Relaxed structures: I41/amd Sn(100) on R-3c Zr3O(0001)

3 cells of Sn(100) on 2 of Zr3O(0001), with [010] along [1-210]; the film is strained by +2.3% and −3.3% in the plane and +1.3% along its normal. The learned potential PET-MAD placed the film on the substrate, for up to three pairs of terminations. DFT then relaxed up to 6 Å on each side of the interface, with the rest of the substrate held and the rest of the film rigid, and the same atoms of each slab alone.

The interface (O10Sn24Zr30), relaxed in r2SCAN+rVV10:
64
Lattice="5.6436 0 0 0 9.7751 0 0 0 35.84" pbc="T T F"
O 2.824 1.625 6.633
O 0.002 6.513 6.633
Zr 3.704 0.042 7.637
Zr 1.01 1.647 7.642
Zr 3.751 3.182 7.644
Zr 0.882 4.929 7.637
Zr 3.832 6.535 7.642
Zr 0.929 8.069 7.644
O 0.004 3.254 8.915
O 2.826 8.141 8.915
Zr 4.755 1.625 10.162
Zr 1.851 3.298 10.168
Zr 4.678 4.83 10.164
Zr 1.934 6.513 10.162
Zr 4.673 8.185 10.168
Zr 1.856 9.717 10.164
O 0 0 11.448
O 2.822 4.888 11.448
Zr 3.785 0.039 12.743
Zr 0.963 1.591 12.743
Zr 3.718 3.258 12.743
Zr 0.963 4.926 12.743
Zr 3.785 6.478 12.743
Zr 0.896 8.146 12.743
O 2.823 1.63 14.042
O 0.001 6.517 14.043
Zr 1.931 -0.001 15.321
Zr 4.686 1.675 15.322
Zr 1.855 3.22 15.323
Zr 4.75 4.886 15.322
Zr 1.862 6.563 15.324
Zr 4.676 8.108 15.322
O 0.002 3.262 16.6
O 2.823 8.151 16.601
Zr 0.93 1.655 17.929
Zr 3.783 3.263 17.926
Zr 0.928 4.876 17.924
Zr 3.754 6.54 17.929
Zr 0.962 8.156 17.925
Zr 3.748 9.763 17.925
Sn 2.828 1.651 20.344
Sn 2.824 4.915 20.34
Sn 0.01 6.508 20.346
Sn 0.001 9.769 20.338
Sn 0.004 3.246 20.351
Sn 2.826 8.168 20.351
Sn 5.636 0.22 23.233
Sn 2.814 1.429 23.234
Sn 5.635 3.482 23.24
Sn 2.813 4.685 23.233
Sn 5.638 6.739 23.235
Sn 2.816 7.942 23.239
Sn 2.823 1.825 26.186
Sn 0.001 3.08 26.187
Sn 2.823 5.083 26.186
Sn 0.001 6.338 26.187
Sn 2.823 8.341 26.186
Sn 0.001 9.596 26.187
Sn 0.003 0.127 29.157
Sn 2.825 1.524 29.157
Sn 0.003 3.385 29.157
Sn 2.825 4.783 29.157
Sn 0.003 6.644 29.157
Sn 2.825 8.041 29.157

The strained slab of I41/amd Sn(100) alone (Sn24), relaxed in r2SCAN+rVV10:
24
Lattice="5.6436 0 0 0 9.7751 0 0 0 22.4" pbc="T T F"
Sn 2.82 1.66 6.816
Sn 5.642 3.251 6.818
Sn 2.82 4.918 6.816
Sn 5.642 6.508 6.819
Sn 2.82 8.176 6.816
Sn 5.641 9.767 6.817
Sn 5.643 0.062 9.713
Sn 2.821 1.592 9.712
Sn 5.643 3.321 9.714
Sn 2.821 4.851 9.712
Sn 5.642 6.579 9.714
Sn 2.821 8.109 9.712
Sn 2.824 1.829 12.677
Sn 0.001 3.084 12.679
Sn 2.824 5.088 12.677
Sn 0.001 6.343 12.679
Sn 2.824 8.346 12.677
Sn 0.001 9.601 12.679
Sn 0.003 0.132 15.648
Sn 2.826 1.529 15.648
Sn 0.003 3.39 15.648
Sn 2.826 4.787 15.648
Sn 0.003 6.648 15.648
Sn 2.826 8.046 15.648

The interface (O10Sn24Zr30), relaxed in r2SCAN+rVV10:
64
Lattice="5.6436 0 0 0 9.7751 0 0 0 35.84" pbc="T T F"
Zr 0.948 1.639 6.907
Zr 3.787 3.268 6.902
Zr 0.932 4.859 6.901
Zr 3.769 6.527 6.907
Zr 0.965 8.156 6.902
Zr 3.754 9.747 6.901
O 0.003 3.255 8.198
O 2.825 8.142 8.198
Zr 4.754 1.628 9.43
Zr 1.849 3.297 9.443
Zr 4.682 4.829 9.442
Zr 1.932 6.515 9.43
Zr 4.671 8.185 9.443
Zr 1.86 9.716 9.442
O 5.641 0.003 10.72
O 2.82 4.89 10.72
Zr 3.785 0.039 12.019
Zr 0.963 1.591 12.019
Zr 3.718 3.258 12.019
Zr 0.963 4.926 12.019
Zr 3.785 6.478 12.019
Zr 0.896 8.146 12.019
O 2.822 1.629 13.321
O 0.003 6.516 13.321
Zr 1.929 0.003 14.62
Zr 4.676 1.671 14.619
Zr 1.854 3.215 14.619
Zr 4.748 4.885 14.612
Zr 1.857 6.559 14.62
Zr 4.685 8.1 14.622
O 5.639 3.263 15.883
O 2.828 8.146 15.884
Zr 0.894 1.629 17.174
Zr 3.765 3.294 17.168
Zr 0.957 4.864 17.167
Zr 3.738 6.501 17.171
Zr 0.972 8.192 17.187
Zr 3.792 9.74 17.176
O 0 0.001 18.133
O 2.814 4.896 18.125
Sn 2.834 1.476 19.778
Sn 5.641 3.4 19.785
Sn 5.613 6.625 19.782
Sn 2.793 8.031 19.796
Sn 0.02 0.26 20.347
Sn 2.825 4.643 20.34
Sn 2.802 1.866 22.82
Sn 5.624 3.036 22.84
Sn 5.606 6.272 22.785
Sn 2.775 8.394 22.808
Sn 2.782 5.275 23.179
Sn 5.593 9.401 23.176
Sn 5.62 0.187 25.967
Sn 2.797 1.442 25.969
Sn 5.62 3.446 25.967
Sn 2.797 4.701 25.969
Sn 5.62 6.704 25.967
Sn 2.797 7.959 25.969
Sn 2.799 1.748 28.939
Sn 5.622 3.146 28.938
Sn 2.799 5.006 28.939
Sn 5.622 6.404 28.938
Sn 2.799 8.265 28.939
Sn 5.622 9.662 28.938
